Relaxed surfaces of Sn (Cmcm)

Miller indices refer to the conventional cell with roughly a = 4.6 Å, b = 12.9 Å, c = 15.2 Å. A slab's termination, or an adsorbate's site, needn't be the most stable one. Unless it was free, the lattice is the bulk crystal's, which may come from another functional.

A (001) slab (Sn12), relaxed in r2SCAN+rVV10:
12
Lattice="4.6068 0 0 2.3034 6.4346 0 0 0 26.6554" pbc="T T F"
Sn 4.607 5.566 7.02
Sn 4.607 0.395 8.138
Sn 4.607 3.184 8.632
Sn 2.303 3.253 10.355
Sn 2.303 6.019 10.923
Sn 2.303 0.886 11.919
Sn 2.303 0.886 14.736
Sn 2.303 6.019 15.732
Sn 2.303 3.253 16.301
Sn 4.607 3.184 18.023
Sn 4.607 0.395 18.517
Sn 4.607 5.566 19.636

A (114) slab (Sn48), relaxed in r2SCAN+rVV10 with the first 18 atoms held:
48
Lattice="6.8345 0 0 -0.6241 23.0576 0 0 0 25.5089" pbc="T T F"
Sn 5.199 7.029 10.753
Sn 3.188 18.095 11.158
Sn 3.882 11.353 11.263
Sn 2.952 8.655 11.389
Sn 3.646 1.913 11.494
Sn 1.635 12.979 11.899
Sn 6.481 11.01 12.283
Sn 3.459 22.348 12.45
Sn 6.058 21.292 12.655
Sn 5.435 18.51 12.854
Sn 1.199 17.454 13.059
Sn 5.636 5.734 13.226
Sn 3.646 3.765 13.61
Sn 1.635 14.831 14.015
Sn 2.329 8.09 14.12
Sn 1.4 5.391 14.246
Sn 1.47 21.707 14.351
Sn 0.083 9.716 14.756
Sn -0.149 9.868 7.521
Sn 4.822 21.393 8.024
Sn 1.74 11.863 8.297
Sn 4.579 11.713 8.412
Sn 3.105 3.151 8.634
Sn 5.333 5.11 8.561
Sn 5.063 1.105 8.766
Sn 3.247 16.291 8.925
Sn 5.134 14.284 9.432
Sn 1.123 14.408 9.466
Sn 1.183 1.361 9.823
Sn 0.168 21.527 9.956
Sn 2.898 20.771 10.146
Sn 0.369 9.068 10.283
Sn 6.15 3.324 10.762
Sn 5.966 13.421 14.746
Sn 4.913 7.677 15.226
Sn 1.759 19.031 15.363
Sn 4.49 18.275 15.553
Sn 4.099 15.383 15.686
Sn 4.159 2.336 16.043
Sn 0.147 2.461 16.077
Sn 2.035 0.453 16.584
Sn 0.218 15.639 16.743
Sn -0.051 11.634 16.948
Sn 2.176 13.594 16.875
Sn 0.703 5.032 17.097
Sn 3.542 4.881 17.212
Sn -0.164 18.409 17.485
Sn 5.43 6.876 17.988

A (112) slab (Sn36), relaxed in r2SCAN+rVV10 with the first 14 atoms held:
36
Lattice="6.8345 0 0 3.1052 17.4903 0 0 0 25.4099" pbc="T T F"
Sn 3.646 5.596 10.737
Sn 3.376 1.154 10.906
Sn 5.636 9.774 11.126
Sn 2.329 12.292 11.201
Sn 6.917 14.036 11.272
Sn 3.646 8.038 12.132
Sn 8.234 9.782 12.202
Sn 4.928 12.3 12.278
Sn 4.083 3.43 12.498
Sn 6.917 16.478 12.666
Sn 6.682 2.498 13.037
Sn 9.164 17.425 14.133
Sn 2.094 3.445 14.504
Sn 4.928 16.493 14.672
Sn 8.56 16.345 7.405
Sn 4.089 4.045 8.051
Sn 5.217 9.783 8.249
Sn 7.143 11.935 8.266
Sn 3.142 11.915 8.38
Sn 6.444 14.704 8.504
Sn 5.836 6.272 8.68
Sn 3.622 14.698 8.729
Sn 5.229 1.391 8.805
Sn 1.397 4.597 9.256
Sn 0.728 2.046 10.35
Sn 6.838 7.582 14.694
Sn 4.014 7.493 14.916
Sn 7.363 10.342 15.063
Sn 5.265 12.375 15.148
Sn 3.324 10.272 15.233
Sn 1.855 5.894 15.998
Sn 2.369 1.216 16.353
Sn 9.163 15.351 16.497
Sn 5.214 0.791 16.751
Sn 5.344 14.829 16.965
Sn 0.559 0.074 18.449

A (112) slab (Sn36), relaxed in r2SCAN+rVV10 with the first 14 atoms held:
36
Lattice="6.8345 0 0 3.1052 17.4903 0 0 0 25.4099" pbc="T T F"
Sn 3.646 5.596 10.737
Sn 3.376 1.154 10.906
Sn 5.636 9.774 11.126
Sn 2.329 12.292 11.201
Sn 6.917 14.036 11.272
Sn 3.646 8.038 12.132
Sn 8.234 9.782 12.202
Sn 4.928 12.3 12.278
Sn 4.083 3.43 12.498
Sn 6.917 16.478 12.666
Sn 6.682 2.498 13.037
Sn 9.164 17.425 14.133
Sn 2.094 3.445 14.504
Sn 4.928 16.493 14.672
Sn 8.585 16.382 7.399
Sn 4.095 4.067 8.034
Sn 5.251 9.798 8.248
Sn 7.175 11.956 8.271
Sn 3.17 11.925 8.394
Sn 6.486 14.728 8.499
Sn 5.843 6.283 8.688
Sn 3.664 14.717 8.658
Sn 5.233 1.419 8.808
Sn 1.401 4.603 9.248
Sn 0.733 2.062 10.352
Sn 6.812 7.592 14.793
Sn 3.991 7.484 14.921
Sn 7.354 10.36 15.042
Sn 3.313 10.268 15.209
Sn 5.242 12.381 15.15
Sn 1.851 5.881 16.012
Sn 2.379 1.22 16.352
Sn 9.133 15.383 16.543
Sn 5.214 0.803 16.744
Sn 5.262 14.833 16.992
Sn 0.572 0.117 18.45

A (010) slab (Sn36), relaxed in r2SCAN+rVV10 with the first 8 atoms held:
36
Lattice="4.6068 0 0 0 15.1877 0 0 0 33.421" pbc="T T F"
Sn 0 2.391 15.798
Sn 0 5.203 15.798
Sn 2.303 8.976 16.335
Sn 2.303 13.805 16.335
Sn 2.303 1.383 17.086
Sn 2.303 6.211 17.086
Sn 0 9.985 17.623
Sn 0 12.797 17.623
Sn 0 0.865 7.969
Sn 0 6.729 7.969
Sn 2.303 2.355 9.165
Sn 2.303 5.239 9.165
Sn 0 8.545 10.17
Sn 0 14.236 10.17
Sn 0 2.232 11.029
Sn 0 5.362 11.029
Sn 2.303 9.947 11.048
Sn 2.303 12.834 11.048
Sn 0 0.68 13.431
Sn 0 6.914 13.431
Sn 2.303 8.587 13.56
Sn 2.303 14.195 13.56
Sn 2.303 0.993 19.861
Sn 2.303 6.601 19.861
Sn 0 8.274 19.99
Sn 0 14.508 19.99
Sn 2.303 2.353 22.373
Sn 2.303 5.241 22.373
Sn 0 9.826 22.392
Sn 0 12.956 22.392
Sn 0 0.951 23.251
Sn 0 6.643 23.251
Sn 2.303 9.949 24.256
Sn 2.303 12.833 24.256
Sn 0 8.459 25.452
Sn 0 14.323 25.452

A (021) slab (Sn24), relaxed in r2SCAN+rVV10:
24
Lattice="4.6068 0 0 2.3034 16.4945 0 0 0 25.9447" pbc="T T F"
Sn 2.306 9.647 6.752
Sn 4.607 5.124 7.539
Sn 2.304 6.955 7.949
Sn 4.609 10.081 8.404
Sn 4.608 7.41 9.766
Sn 2.305 13.92 9.909
Sn 4.607 4.21 10.256
Sn 4.608 12.235 10.268
Sn 2.303 3.279 11.631
Sn 2.305 15.697 12.096
Sn 4.607 6.986 12.578
Sn 2.304 0.695 12.849
Sn 4.606 11.856 13.096
Sn 2.303 5.565 13.367
Sn 2.302 13.348 13.849
Sn 4.607 9.272 14.314
Sn 2.302 0.316 15.677
Sn 2.303 8.341 15.689
Sn 2.301 15.126 16.035
Sn 2.303 5.141 16.179
Sn 2.301 2.47 17.541
Sn 4.606 5.596 17.995
Sn 2.303 7.427 18.406
Sn 4.605 2.904 19.193

A (021) slab (Sn24), relaxed in r2SCAN+rVV10:
24
Lattice="4.6068 0 0 2.3034 16.4945 0 0 0 25.9447" pbc="T T F"
Sn 2.308 9.806 6.773
Sn 4.603 5.234 7.58
Sn 2.299 7.112 7.915
Sn 4.612 10.138 8.536
Sn 2.305 13.909 9.585
Sn 4.6 7.438 9.818
Sn 4.608 4.216 10.258
Sn 4.609 12.303 10.385
Sn 2.305 3.213 11.603
Sn 2.304 15.545 11.924
Sn 4.607 7.02 12.625
Sn 2.304 0.562 12.704
Sn 4.607 11.989 13.24
Sn 2.304 5.531 13.32
Sn 2.303 13.5 14.02
Sn 4.605 9.338 14.341
Sn 2.301 0.248 15.56
Sn 2.302 8.335 15.686
Sn 2.31 5.113 16.127
Sn 2.301 15.137 16.359
Sn 2.298 2.413 17.409
Sn 4.611 5.439 18.03
Sn 2.307 7.316 18.365
Sn 4.602 2.745 19.172

A (130) slab (Sn48), relaxed in r2SCAN+rVV10:
48
Lattice="9.4422 0 0 0 15.1877 0 0 0 25.502" pbc="T T F"
Sn 8.507 8.085 6.931
Sn 8.507 14.697 6.931
Sn 1.881 0.412 7.644
Sn 1.881 7.182 7.644
Sn 4.062 2.32 7.844
Sn 4.062 5.274 7.844
Sn 2.861 9.843 8.605
Sn 2.861 12.939 8.605
Sn 6.476 0.791 8.735
Sn 6.476 6.803 8.735
Sn 0.004 9.953 8.999
Sn 0.004 12.829 8.999
Sn 1.754 2.319 10.074
Sn 1.754 5.275 10.074
Sn 4.8 8.589 10.316
Sn 4.8 14.193 10.316
Sn 8.472 1.413 10.751
Sn 8.472 6.181 10.751
Sn 8.937 8.904 11.572
Sn 8.937 13.878 11.572
Sn 3.266 0.786 11.972
Sn 3.266 6.808 11.972
Sn 6.406 9.989 12.196
Sn 6.406 12.793 12.196
Sn 7.763 2.395 13.306
Sn 7.763 5.199 13.306
Sn 1.46 8.38 13.53
Sn 1.46 14.401 13.53
Sn 5.232 1.31 13.93
Sn 5.232 6.284 13.93
Sn 5.697 9.007 14.752
Sn 5.697 13.775 14.752
Sn 9.368 0.995 15.186
Sn 9.368 6.599 15.186
Sn 2.972 9.912 15.428
Sn 2.972 12.869 15.428
Sn 4.722 2.359 16.503
Sn 4.722 5.235 16.503
Sn 7.692 8.385 16.767
Sn 7.692 14.397 16.767
Sn 1.866 2.249 16.897
Sn 1.866 5.345 16.897
Sn 0.664 9.914 17.658
Sn 0.664 12.868 17.658
Sn 2.846 8.006 17.858
Sn 2.846 14.775 17.858
Sn 5.661 0.491 18.571
Sn 5.661 7.103 18.571

A (132) slab (Sn48), relaxed in r2SCAN+rVV10 with the first 18 atoms held:
48
Lattice="9.4422 0 0 -2.6993 16.4344 0 0 0 25.8324" pbc="T T F"
Sn 2.955 10.254 10.869
Sn 0.392 9.083 11.063
Sn 5.007 14.191 11.223
Sn 2.443 13.019 11.417
Sn 3.262 2.319 11.602
Sn -0.416 4.592 11.925
Sn 6.633 12.092 12.245
Sn 7.706 0.355 12.297
Sn 6.463 5.284 12.89
Sn 4.836 9.982 12.942
Sn 5.143 1.047 13.262
Sn 1.465 3.32 13.585
Sn -0.416 9.054 13.77
Sn 6.463 7.883 13.964
Sn 1.635 12.991 14.124
Sn -0.928 11.82 14.318
Sn -0.11 1.12 14.503
Sn 5.655 3.393 14.827
Sn 1.723 4.105 7.944
Sn 3.022 12.473 8.044
Sn 3.676 9.5 8.097
Sn 5.571 14.011 8.347
Sn 8.387 4.913 8.384
Sn 6.262 2.976 8.502
Sn 5.948 11.151 8.734
Sn 3.387 6.276 8.989
Sn 1.754 1.547 9.278
Sn 0.595 13.556 9.281
Sn -1.024 11.287 10.049
Sn -1.576 15.288 9.972
Sn 0.729 6.425 10.116
Sn 8.562 2.323 10.255
Sn 4.906 4.45 10.618
Sn 2.94 10.705 15.083
Sn 3.601 6.705 15.334
Sn 1.851 15.604 15.35
Sn 3.005 3.984 15.938
Sn 1.394 8.436 15.897
Sn 5.999 15.011 16.205
Sn 5.371 10.547 16.425
Sn -0.838 16.35 16.374
Sn 7.636 2.159 16.584
Sn 5.945 7.752 16.872
Sn -1.982 12.416 16.98
Sn -1.067 9.533 17.089
Sn 3.593 16.153 17.659
Sn 1.078 2.513 17.817
Sn 3.895 1.699 17.881

A (154) slab (Sn72), relaxed in r2SCAN+rVV10 with the first 30 atoms held:
72
Lattice="13.1926 0 0 2.894 17.6478 0 0 0 25.9434" pbc="T T F"
Sn 6.679 3.576 10.922
Sn 10.115 0.935 11.018
Sn 11.627 14.15 11.007
Sn 1.311 4.125 11.058
Sn 2.693 8.558 11.069
Sn 4.747 1.484 11.154
Sn 11.864 4.993 11.57
Sn 5.333 9.425 11.583
Sn 10.7 9.808 11.999
Sn 12.791 11.756 12.011
Sn 4.966 12.139 12.427
Sn 11.627 16.57 12.44
Sn 2.657 2.432 12.856
Sn 7.605 13.006 12.941
Sn 10.482 2.981 12.991
Sn 11.864 7.414 13.002
Sn 8.988 17.439 12.952
Sn 0.726 0.34 13.088
Sn 7.843 3.849 13.504
Sn 14.503 8.281 13.517
Sn 6.679 8.664 13.932
Sn 8.769 10.611 13.945
Sn 14.137 10.994 14.36
Sn 7.605 15.426 14.373
Sn 11.828 1.288 14.789
Sn 6.46 1.836 14.925
Sn 7.843 6.269 14.936
Sn 3.584 11.861 14.875
Sn 4.966 16.294 14.886
Sn 12.791 16.843 15.022
Sn 5.295 15.976 7.457
Sn 12.517 11.149 7.741
Sn 5.392 11.498 7.895
Sn 5.52 2.446 8.178
Sn 12.5 4.965 8.57
Sn 7.283 6.787 8.603
Sn 3.116 0.865 8.759
Sn 6.663 13.837 8.835
Sn 13.442 13.785 8.761
Sn 0.597 2.281 8.982
Sn 8.504 2.314 8.964
Sn 2.852 15.268 9.003
Sn 9.573 5.012 9.123
Sn 5 5.198 9.158
Sn 2.244 6.237 9.331
Sn 7.135 9.576 9.274
Sn 9.886 10.578 9.397
Sn 14.527 10.889 9.931
Sn 3.634 12.699 10.007
Sn 8.992 13.138 10.396
Sn 12.747 0.038 10.482
Sn 3.829 2.734 15.462
Sn 10.478 7.282 15.547
Sn 2.643 7.721 15.936
Sn 4.943 9.531 16.013
Sn 9.583 9.841 16.547
Sn 4.033 14.183 16.612
Sn 12.335 10.843 16.67
Sn 14.469 15.222 16.785
Sn 9.896 15.407 16.821
Sn 3.425 5.151 16.941
Sn 2.786 0.49 16.961
Sn 8.071 0.458 16.979
Sn 12.807 6.583 17.108
Sn 13.46 1.907 17.184
Sn 6.028 6.635 17.183
Sn 12.186 13.633 17.34
Sn 6.97 15.454 17.374
Sn 11.056 0.325 17.765
Sn 14.077 8.921 18.048
Sn 6.953 9.27 18.203
Sn 0.982 4.444 18.486

A (154) slab (Sn72), relaxed in r2SCAN+rVV10 with the first 30 atoms held:
72
Lattice="13.1926 0 0 2.894 17.6478 0 0 0 25.9434" pbc="T T F"
Sn 6.679 3.576 10.922
Sn 10.115 0.935 11.018
Sn 11.627 14.15 11.007
Sn 1.311 4.125 11.058
Sn 2.693 8.558 11.069
Sn 4.747 1.484 11.154
Sn 11.864 4.993 11.57
Sn 5.333 9.425 11.583
Sn 10.7 9.808 11.999
Sn 12.791 11.756 12.011
Sn 4.966 12.139 12.427
Sn 11.627 16.57 12.44
Sn 2.657 2.432 12.856
Sn 7.605 13.006 12.941
Sn 10.482 2.981 12.991
Sn 11.864 7.414 13.002
Sn 8.988 17.439 12.952
Sn 0.726 0.34 13.088
Sn 7.843 3.849 13.504
Sn 14.503 8.281 13.517
Sn 6.679 8.664 13.932
Sn 8.769 10.611 13.945
Sn 14.137 10.994 14.36
Sn 7.605 15.426 14.373
Sn 11.828 1.288 14.789
Sn 6.46 1.836 14.925
Sn 7.843 6.269 14.936
Sn 3.584 11.861 14.875
Sn 4.966 16.294 14.886
Sn 12.791 16.843 15.022
Sn 5.307 15.973 7.477
Sn 12.525 11.147 7.742
Sn 5.395 11.513 7.882
Sn 5.554 2.473 8.155
Sn 12.573 4.936 8.541
Sn 3.163 0.87 8.733
Sn 7.338 6.793 8.689
Sn 6.681 13.842 8.844
Sn 13.455 13.779 8.772
Sn 0.627 2.252 8.984
Sn 8.525 2.344 8.975
Sn 2.864 15.271 9.019
Sn 9.654 5.025 9.155
Sn 5.034 5.214 9.162
Sn 2.272 6.238 9.323
Sn 7.135 9.592 9.275
Sn 9.892 10.575 9.394
Sn 14.525 10.883 9.932
Sn 3.636 12.689 9.997
Sn 9.001 13.131 10.402
Sn 12.739 0.033 10.493
Sn 3.837 2.739 15.45
Sn 10.469 7.289 15.541
Sn 2.641 7.73 15.947
Sn 4.944 9.536 16.011
Sn 9.577 9.845 16.55
Sn 4.005 14.181 16.62
Sn 12.335 10.827 16.669
Sn 14.435 15.205 16.781
Sn 9.815 15.395 16.789
Sn 3.413 5.149 16.925
Sn 8.05 0.428 16.969
Sn 2.756 0.52 16.96
Sn 12.789 6.578 17.099
Sn 13.413 1.902 17.21
Sn 6.014 6.64 17.171
Sn 12.132 13.626 17.254
Sn 6.896 15.483 17.402
Sn 11.021 0.298 17.789
Sn 14.075 8.906 18.061
Sn 6.945 9.272 18.201
Sn 0.97 4.446 18.467

A (011) slab (Sn36), relaxed in r2SCAN+rVV10:
36
Lattice="4.6068 0 0 0 19.9068 0 0 0 27.7932" pbc="T T F"
Sn 0 8.09 7.403
Sn 0 16.04 7.801
Sn 0 1.457 7.852
Sn 0 10.737 8.713
Sn 2.303 7.1 8.915
Sn 2.303 17.167 8.972
Sn 2.303 0.065 9.127
Sn 0 13.552 9.218
Sn 0 3.209 10.121
Sn 2.303 9.652 10.104
Sn 2.303 4.822 10.573
Sn 2.303 13.557 10.89
Sn 2.303 0.227 11.972
Sn 2.303 11.172 12.468
Sn 0 1.742 12.582
Sn 2.303 15.115 13.231
Sn 2.303 5.308 13.394
Sn 2.303 17.925 13.703
Sn 0 11.193 14.09
Sn 0 3.904 14.399
Sn 0 14.004 14.563
Sn 2.303 7.47 15.212
Sn 0 17.946 15.325
Sn 0 8.985 15.821
Sn 0 15.561 16.903
Sn 0 4.39 17.22
Sn 2.303 6.003 17.672
Sn 0 19.467 17.689
Sn 2.303 15.567 18.576
Sn 0 9.147 18.666
Sn 0 11.952 18.821
Sn 0 2.112 18.878
Sn 2.303 18.382 19.08
Sn 2.303 7.754 19.941
Sn 2.303 13.079 19.992
Sn 2.303 1.122 20.391

A (011) slab (Sn36), relaxed in r2SCAN+rVV10:
36
Lattice="4.6068 0 0 0 19.9068 0 0 0 27.7932" pbc="T T F"
Sn 0 8.097 7.469
Sn 0 16.077 7.728
Sn 0 1.393 7.886
Sn 0 10.795 8.675
Sn 2.303 7.078 8.913
Sn 2.303 17.155 8.952
Sn 2.303 0.062 9.144
Sn 0 13.616 9.192
Sn 2.303 9.679 10.042
Sn 0 3.186 10.128
Sn 2.303 4.801 10.576
Sn 2.303 13.586 10.867
Sn 2.303 0.216 11.997
Sn 2.303 11.181 12.425
Sn 0 1.728 12.6
Sn 2.303 15.118 13.231
Sn 2.303 5.304 13.397
Sn 2.303 17.924 13.739
Sn 0 11.195 14.054
Sn 0 3.908 14.396
Sn 0 14 14.562
Sn 2.303 7.483 15.193
Sn 0 17.938 15.368
Sn 0 8.996 15.797
Sn 0 15.533 16.926
Sn 0 4.41 17.217
Sn 2.303 6.026 17.665
Sn 0 19.439 17.751
Sn 0 9.15 18.65
Sn 2.303 15.503 18.601
Sn 0 11.964 18.841
Sn 0 2.133 18.881
Sn 2.303 18.324 19.118
Sn 2.303 7.819 19.907
Sn 2.303 13.042 20.065
Sn 2.303 1.115 20.324

A (023) slab (Sn36), relaxed in r2SCAN+rVV10 with the first 12 atoms held:
36
Lattice="4.6068 0 0 2.3034 24.5622 0 0 0 24.9946" pbc="T T F"
Sn 2.303 2.306 11.119
Sn 4.607 5.978 11.178
Sn 2.303 7.614 11.183
Sn 2.303 14.021 11.362
Sn 2.303 18.156 11.786
Sn 2.303 20.989 12.043
Sn 4.607 14.41 12.951
Sn 4.607 17.243 13.209
Sn 4.607 21.378 13.632
Sn 2.303 3.223 13.812
Sn 4.607 4.859 13.816
Sn 2.303 8.531 13.876
Sn 4.598 2.661 6.998
Sn 2.293 23.648 6.976
Sn 4.608 10.496 7.479
Sn 2.293 0.85 7.609
Sn 4.606 16.252 7.748
Sn 4.604 13.421 8.115
Sn 2.306 9.225 8.814
Sn 2.301 12.024 9.418
Sn 2.303 16.289 9.566
Sn 4.606 3.416 9.823
Sn 2.304 22.706 9.78
Sn 4.607 24.228 10.277
Sn 2.303 11.172 14.718
Sn 4.607 7.421 15.171
Sn 4.606 12.693 15.215
Sn 4.608 19.11 15.429
Sn 4.609 23.376 15.577
Sn 2.301 1.613 16.181
Sn 2.306 21.978 16.88
Sn 2.304 19.148 17.246
Sn 2.313 9.987 17.386
Sn 4.605 0.341 17.516
Sn 4.616 8.176 17.996
Sn 4.617 11.751 18.018

A (023) slab (Sn36), relaxed in r2SCAN+rVV10 with the first 12 atoms held:
36
Lattice="4.6068 0 0 2.3034 24.5622 0 0 0 24.9946" pbc="T T F"
Sn 2.303 2.306 11.119
Sn 4.607 5.978 11.178
Sn 2.303 7.614 11.183
Sn 2.303 14.021 11.362
Sn 2.303 18.156 11.786
Sn 2.303 20.989 12.043
Sn 4.607 14.41 12.951
Sn 4.607 17.243 13.209
Sn 4.607 21.378 13.632
Sn 2.303 3.223 13.812
Sn 4.607 4.859 13.816
Sn 2.303 8.531 13.876
Sn 4.608 2.744 6.979
Sn 2.304 23.685 6.978
Sn 4.587 10.419 7.455
Sn 2.304 0.911 7.582
Sn 4.606 16.228 7.75
Sn 4.627 13.385 8.12
Sn 2.282 9.238 8.831
Sn 2.32 12.038 9.405
Sn 2.303 16.289 9.563
Sn 4.607 3.424 9.819
Sn 2.301 22.684 9.766
Sn 4.605 24.237 10.228
Sn 2.305 11.162 14.767
Sn 4.607 7.413 15.175
Sn 4.609 12.716 15.229
Sn 4.607 19.11 15.432
Sn 4.59 23.362 15.589
Sn 2.324 1.599 16.163
Sn 2.283 22.014 16.875
Sn 2.304 19.172 17.244
Sn 2.303 9.926 17.412
Sn 4.627 0.418 17.54
Sn 4.606 8.093 18.016
Sn 4.606 11.715 18.016

A (045) slab (Sn120), relaxed in r2SCAN+rVV10 with the first 36 atoms held:
120
Lattice="9.2135 0 0 2.3034 44.2466 0 0 0 24.6096" pbc="T T F"
Sn 2.303 26.904 10.645
Sn 6.91 26.904 10.645
Sn 2.303 12.814 10.844
Sn 6.91 12.814 10.844
Sn 4.607 35.641 10.764
Sn 9.214 35.641 10.764
Sn 2.303 16.894 11.637
Sn 6.91 16.894 11.637
Sn 4.607 39.721 11.557
Sn 9.214 39.721 11.557
Sn 4.607 25.631 11.756
Sn 9.214 25.631 11.756
Sn 2.303 19.693 12.149
Sn 6.91 19.693 12.149
Sn 2.303 29.283 12.146
Sn 6.91 29.283 12.146
Sn 2.303 1.84 12.312
Sn 6.91 1.84 12.312
Sn 4.607 30.912 12.297
Sn 9.214 30.912 12.297
Sn 4.607 3.468 12.464
Sn 9.214 3.468 12.464
Sn 4.607 13.059 12.461
Sn 9.214 13.059 12.461
Sn 2.303 7.121 12.853
Sn 6.91 7.121 12.853
Sn 4.607 15.857 12.972
Sn 9.214 15.857 12.972
Sn 4.607 37.277 13.052
Sn 9.214 37.277 13.052
Sn 4.607 19.938 13.766
Sn 9.214 19.938 13.766
Sn 4.607 41.357 13.846
Sn 9.214 41.357 13.846
Sn 4.607 5.847 13.965
Sn 9.214 5.847 13.965
Sn 10.661 35.364 6.698
Sn 7.608 35.318 6.762
Sn 2.269 22.906 7.388
Sn 6.908 22.917 7.378
Sn 4.62 15.304 7.513
Sn 9.25 15.555 7.525
Sn 2.298 26.518 7.749
Sn 6.869 26.521 7.737
Sn 9.509 12.754 7.833
Sn 4.685 2.377 7.944
Sn 5.008 12.517 7.909
Sn 7.027 41.456 7.866
Sn 7.942 8.308 8.02
Sn 2.353 41.53 7.955
Sn 4.584 24.607 8.135
Sn 9.192 24.653 8.139
Sn 2.556 11.127 8.499
Sn 7.334 11.046 8.621
Sn 10.925 33.353 8.676
Sn 6.47 33.454 8.699
Sn 1.326 8.656 9.139
Sn 9.298 2.171 9.207
Sn 4.732 42.445 9.206
Sn 2.324 15.266 9.299
Sn 6.94 15.268 9.29
Sn 2.3 36.547 9.27
Sn 6.936 36.584 9.28
Sn 9.261 42.421 9.371
Sn 2.673 1.016 9.572
Sn 6.71 1.02 9.576
Sn 4.86 4.601 9.831
Sn 9.33 4.877 9.917
Sn 2.29 39.387 9.877
Sn 6.914 39.417 9.881
Sn 2.208 21.602 10.046
Sn 6.812 21.569 10.015
Sn 2.557 6.313 10.055
Sn 6.995 6.499 10.051
Sn 8.703 32.834 10.348
Sn 4.107 32.885 10.278
Sn 4.526 23.092 10.638
Sn 9.104 23.091 10.635
Sn 2.399 9.659 13.972
Sn 7.033 9.66 13.977
Sn 5.099 44.114 14.334
Sn 9.721 44.165 14.262
Sn 4.717 11.152 14.564
Sn 9.327 11.183 14.595
Sn 9.124 26.252 14.559
Sn 4.35 26.438 14.554
Sn 6.79 27.874 14.692
Sn 2.299 37.581 14.728
Sn 6.924 37.611 14.732
Sn 2.047 28.149 14.778
Sn 4.236 31.733 15.039
Sn 9.414 31.73 15.035
Sn 9.164 34.576 15.243
Sn 4.581 17.485 15.311
Sn 9.181 17.484 15.32
Sn 2.278 40.415 15.33
Sn 6.913 40.451 15.339
Sn 6.825 30.581 15.403
Sn 4.477 34.551 15.406
Sn 5.58 24.096 15.471
Sn 2.738 43.547 15.914
Sn 7.498 43.644 15.931
Sn 8.778 21.703 15.988
Sn 4.342 21.627 16.108
Sn 2.316 8.143 16.474
Sn 6.923 8.098 16.473
Sn 8.178 24.442 16.589
Sn 1.89 20.235 16.704
Sn 2.224 30.372 16.666
Sn 2.185 35.545 16.745
Sn 6.857 35.467 16.653
Sn 6.601 19.995 16.768
Sn 4.603 6.232 16.861
Sn 9.247 6.23 16.873
Sn 6.869 17.194 17.084
Sn 2.287 17.449 17.098
Sn 4.632 9.845 17.221
Sn 9.207 9.835 17.231
Sn 10.818 41.679 17.849
Sn 7.765 41.635 17.912

A (045) slab (Sn120), relaxed in r2SCAN+rVV10 with the first 36 atoms held:
120
Lattice="9.2135 0 0 2.3034 44.2466 0 0 0 24.6096" pbc="T T F"
Sn 2.303 26.904 10.645
Sn 6.91 26.904 10.645
Sn 2.303 12.814 10.844
Sn 6.91 12.814 10.844
Sn 4.607 35.641 10.764
Sn 9.214 35.641 10.764
Sn 2.303 16.894 11.637
Sn 6.91 16.894 11.637
Sn 4.607 39.721 11.557
Sn 9.214 39.721 11.557
Sn 4.607 25.631 11.756
Sn 9.214 25.631 11.756
Sn 2.303 19.693 12.149
Sn 6.91 19.693 12.149
Sn 2.303 29.283 12.146
Sn 6.91 29.283 12.146
Sn 2.303 1.84 12.312
Sn 6.91 1.84 12.312
Sn 4.607 30.912 12.297
Sn 9.214 30.912 12.297
Sn 4.607 3.468 12.464
Sn 9.214 3.468 12.464
Sn 4.607 13.059 12.461
Sn 9.214 13.059 12.461
Sn 2.303 7.121 12.853
Sn 6.91 7.121 12.853
Sn 4.607 15.857 12.972
Sn 9.214 15.857 12.972
Sn 4.607 37.277 13.052
Sn 9.214 37.277 13.052
Sn 4.607 19.938 13.766
Sn 9.214 19.938 13.766
Sn 4.607 41.357 13.846
Sn 9.214 41.357 13.846
Sn 4.607 5.847 13.965
Sn 9.214 5.847 13.965
Sn 7.631 35.349 6.744
Sn 10.687 35.392 6.699
Sn 2.278 22.91 7.391
Sn 6.924 22.905 7.371
Sn 4.606 15.311 7.506
Sn 9.233 15.563 7.521
Sn 2.314 26.518 7.75
Sn 6.875 26.53 7.734
Sn 9.385 12.756 7.817
Sn 6.998 41.439 7.833
Sn 4.903 12.513 7.895
Sn 2.331 41.525 7.92
Sn 4.647 2.354 7.958
Sn 7.886 8.302 8.017
Sn 4.604 24.604 8.135
Sn 9.198 24.661 8.144
Sn 2.443 11.142 8.488
Sn 7.225 11.035 8.611
Sn 1.879 33.362 8.644
Sn 6.615 33.422 8.66
Sn 1.27 8.645 9.126
Sn 9.267 2.145 9.216
Sn 4.708 42.403 9.212
Sn 2.308 15.266 9.301
Sn 6.922 15.264 9.293
Sn 2.297 36.564 9.277
Sn 6.93 36.581 9.281
Sn 9.233 42.396 9.347
Sn 2.643 0.976 9.587
Sn 6.673 0.994 9.583
Sn 4.818 4.595 9.826
Sn 9.296 4.861 9.906
Sn 2.292 39.408 9.873
Sn 6.917 39.422 9.876
Sn 2.239 21.6 10.046
Sn 6.841 21.564 10.01
Sn 2.517 6.311 10.054
Sn 6.961 6.484 10.05
Sn 4.257 32.875 10.246
Sn 8.86 32.811 10.293
Sn 4.557 23.093 10.639
Sn 9.133 23.088 10.638
Sn 2.35 9.659 13.971
Sn 6.988 9.663 13.972
Sn 9.566 44.187 14.317
Sn 4.956 44.123 14.364
Sn 4.668 11.151 14.564
Sn 9.279 11.187 14.599
Sn 9.163 26.268 14.559
Sn 4.393 26.441 14.555
Sn 6.827 27.891 14.704
Sn 2.297 37.576 14.734
Sn 6.921 37.59 14.737
Sn 2.092 28.157 14.784
Sn 4.267 31.776 15.022
Sn 9.449 31.758 15.026
Sn 4.602 17.486 15.309
Sn 9.202 17.488 15.317
Sn 9.194 34.603 15.263
Sn 2.283 40.418 15.328
Sn 6.917 40.434 15.333
Sn 6.856 30.607 15.394
Sn 4.506 34.596 15.398
Sn 5.639 24.108 15.484
Sn 2.597 43.576 15.949
Sn 8.899 21.717 15.998
Sn 7.333 43.636 15.966
Sn 4.468 21.609 16.121
Sn 2.307 8.147 16.475
Sn 6.926 8.09 16.465
Sn 8.238 24.45 16.592
Sn 2.007 20.239 16.715
Sn 2.263 30.399 16.651
Sn 6.883 35.473 16.69
Sn 6.74 19.995 16.792
Sn 2.216 35.559 16.777
Sn 4.596 6.234 16.86
Sn 9.249 6.221 16.876
Sn 6.89 17.188 17.088
Sn 2.304 17.441 17.104
Sn 4.633 9.842 17.219
Sn 9.2 9.846 17.239
Sn 7.741 41.606 17.91
Sn 10.796 41.649 17.866
